Relaxed surfaces of AgAl2CuS4 (I-4)

Miller indices refer to the conventional cell with roughly a = 5.5 Å, c = 10.4 Å. A slab's termination, or an adsorbate's site, needn't be the most stable one. Unless it was free, the lattice is the bulk crystal's, which may come from another functional.

A (101) slab (3 Ag, 6 Al, 3 Cu and 12 S atoms), relaxed in r2SCAN+rVV10 with the first 8 atoms held:
24
Lattice="5.4664 0 0 -2.7332 5.8999 0 0 0 28.1707" pbc="T T F"
S 1.28 3.902 12.044
Al 0 2.101 12.493
S 1.232 0.278 12.984
Al 2.733 4.418 13.704
S -1.28 2.761 14.228
Ag 2.733 0.835 14.915
S 1.501 4.831 15.56
Cu 0 3.152 16.126
S 4.114 0.424 7.163
S 1.174 2.746 7.944
Al 0.359 4.756 8.218
Al -0.037 1.071 8.81
S -1.368 5.259 9.49
Ag 2.565 3.279 9.944
S 4.221 1.504 10.706
Cu 0.023 5.697 11.267
S 1.291 1.383 16.894
Al 2.745 5.482 17.323
S -1.513 3.647 17.845
Al 2.677 1.915 18.648
S 4.08 0.132 19.019
Ag 0.236 3.808 19.571
Cu 0.197 1.156 20.044
S 1.863 2.311 20.675

A (110) slab (6 Ag, 12 Al, 6 Cu and 24 S atoms), relaxed in r2SCAN+rVV10:
48
Lattice="7.7307 0 0 0 10.4572 0 0 0 25.996" pbc="T T F"
S 0.822 6.133 7.077
S 4.129 1.336 7.252
Cu 1.397 7.916 8.06
Ag 3.046 5.975 8.705
S 5.547 8.636 8.723
Al 3.943 2.797 8.829
Al 4.15 10.297 8.874
Al 0.263 5.204 8.979
S 1.876 3.586 9.253
S 5.888 4.036 9.368
S 2.045 9.469 9.381
Ag 7.263 10.099 9.55
S 4.123 1.405 10.777
S 0.062 6.603 10.806
Cu 5.796 7.942 10.883
Al 1.944 7.875 11.009
S 3.833 6.602 11.098
Al 5.965 2.712 11.21
S 0.041 1.377 11.278
Cu 2.033 2.526 11.258
Al 3.88 5.24 12.912
Ag 0.083 5.308 12.938
S 1.749 9.071 12.926
S 5.901 9.112 12.883
Al 7.716 0.012 13.084
Ag 3.783 0.079 13.058
S 2.117 3.843 13.07
S 5.695 3.884 13.113
S 3.824 6.605 14.718
Cu 1.832 7.754 14.738
Al 5.631 7.941 14.786
S 0.032 1.374 14.898
Al 1.921 2.646 14.987
Cu 5.8 2.713 15.113
S 3.803 1.374 15.19
S 7.473 6.634 15.219
Ag 4.333 4.87 16.446
S 1.82 4.24 16.615
S 5.708 9.265 16.628
S 1.99 8.815 16.743
Al 3.603 10.433 17.017
Al 7.446 5.068 17.122
Al 7.653 8.026 17.167
Ag 0.819 0.747 17.291
S 6.049 3.407 17.273
Cu 2.468 2.687 17.936
S 7.467 6.564 18.744
S 3.044 0.905 18.919

A (101) slab (3 Ag, 6 Al, 3 Cu and 12 S atoms), relaxed in r2SCAN+rVV10 with the first 8 atoms held:
24
Lattice="5.4664 0 0 -2.7332 5.8999 0 0 0 28.2459" pbc="T T F"
Ag 2.733 3.367 12.044
S 4.235 1.464 12.69
Cu 0 5.684 13.256
S 1.28 3.902 14.018
Al 0 2.101 14.467
S 1.232 0.278 14.957
Al 2.733 4.418 15.678
S -1.28 2.761 16.201
S -0.962 3.859 7.62
Ag 2.782 5.397 7.906
Cu 3.035 2.722 8.881
S 3.912 0.6 9.212
Al -0.096 4.605 9.522
S 1.191 2.828 10.139
Al -0.004 1.026 10.84
S -1.273 5.289 11.353
Ag 2.709 0.837 16.952
S 1.522 4.835 17.528
Cu -0.088 3.247 18.133
S 1.167 1.425 18.84
Al 2.709 5.421 19.381
Al 3.102 1.764 19.871
S -1.393 3.739 19.971
S 4.013 0.131 20.952

A (102) slab (6 Ag, 12 Al, 6 Cu and 24 S atoms), relaxed in r2SCAN+rVV10 with the first 16 atoms held:
48
Lattice="5.4664 0 0 0 15.1288 0 0 0 24.1169" pbc="T T F"
S 1.232 1.73 10.978
Al 0 3.614 11.097
Cu 0 7.396 11.097
S 1.501 9.168 11.099
Ag 0 11.178 11.097
S 1.454 13.223 11.063
Al 0 14.961 11.097
S 1.28 5.464 11.249
S 3.965 7.319 12.868
Ag 2.733 1.639 12.987
S 4.187 3.684 12.952
Al 2.733 5.421 12.987
Al 2.733 9.203 12.987
Cu 2.733 12.985 12.987
S 4.235 14.758 12.988
S 4.013 11.053 13.138
S 1.045 5.671 6.932
S 1.675 2.1 6.975
S 1.539 13.048 7.223
S 1.402 9.314 7.426
Ag 0.459 0.077 7.733
Al 0.495 3.673 7.794
Al 0.355 7.48 7.976
Cu 0.408 11.307 7.973
Cu 2.505 1.712 9.045
Ag 2.523 5.509 9.001
S 3.962 11.289 9.109
Al 2.648 13.183 9.09
S 4.235 3.595 9.21
Al 2.745 9.443 9.226
S 4.059 7.54 9.27
S 3.998 15.031 9.347
S 1.454 5.289 14.845
S 1.4 9.163 14.801
S 1.223 12.873 14.762
Cu 5.37 3.518 14.943
Al 5.465 14.719 14.886
S 1.182 1.584 14.982
Al 5.414 10.945 14.98
Ag 5.112 7.269 15.193
Al 3.137 1.651 16.003
Al 3.104 5.432 16.332
Cu 3.14 9.051 16.272
Ag 3.088 12.624 16.333
S 4.132 14.96 16.677
S 4.054 3.477 16.848
S 4.46 10.744 16.932
S 3.812 7.165 17.334

A (312) slab (7 Ag, 14 Al, 7 Cu and 28 S atoms), relaxed in r2SCAN+rVV10 with the first 24 atoms held:
56
Lattice="6.5022 0 0 -2.689 14.6403 0 0 0 27.5301" pbc="T T F"
S 2.677 10.984 11.569
S -2.628 14.531 11.644
S 0.81 3.452 11.807
S 1.781 7.389 11.834
Ag 4.204 0.598 12.124
Cu 5.158 4.259 12.124
Al -0.391 7.919 12.124
Al 0.562 11.579 12.124
S 4.975 6.303 13.21
S -0.33 9.85 13.285
S 0.419 13.411 13.448
S 4.079 2.708 13.476
Al 1.907 3.238 13.765
Al 2.86 6.898 13.765
Ag 3.813 10.558 13.765
Cu -1.736 14.218 13.765
S 0.77 1.623 14.852
S 1.967 5.169 14.926
S 2.717 8.731 15.089
S 3.687 12.668 15.117
Al 5.158 2.218 15.406
Ag -0.391 5.878 15.406
Cu 0.562 9.538 15.406
Al 1.515 13.198 15.406
Ag 6.127 0.037 8.079
S 2.791 12.463 8.399
S 0.035 2.289 8.591
Cu 1.127 13.639 9.313
Al 4.592 2.751 9.579
Ag -0.721 10.03 9.635
S 3.131 1.074 9.777
S 4.456 4.82 9.932
S -1.425 7.901 10.144
S -0.47 12.275 10.209
Al 3.763 12.608 10.39
Al 1.031 1.614 10.514
Ag 2.278 5.165 10.851
Cu 3.308 8.909 11.039
S 4.21 0.522 16.532
S 0.553 11.55 16.585
S 4.99 4.003 16.712
S -0.518 8.025 16.762
Ag -1.88 14.596 16.788
Al -1.604 11.858 16.948
Cu 2.816 4.859 17.119
Al 3.761 8.541 17.119
S 1.775 3.099 18.146
Al 0.611 6.703 18.178
S 3.748 10.508 18.186
S 2.809 6.849 18.283
Al 3.061 1.3 18.485
Al -0.41 3.569 18.666
S -0.874 14.097 18.974
Cu 0.039 0.612 19.343
S -0.409 5.535 19.69
S 4.878 1.92 19.75
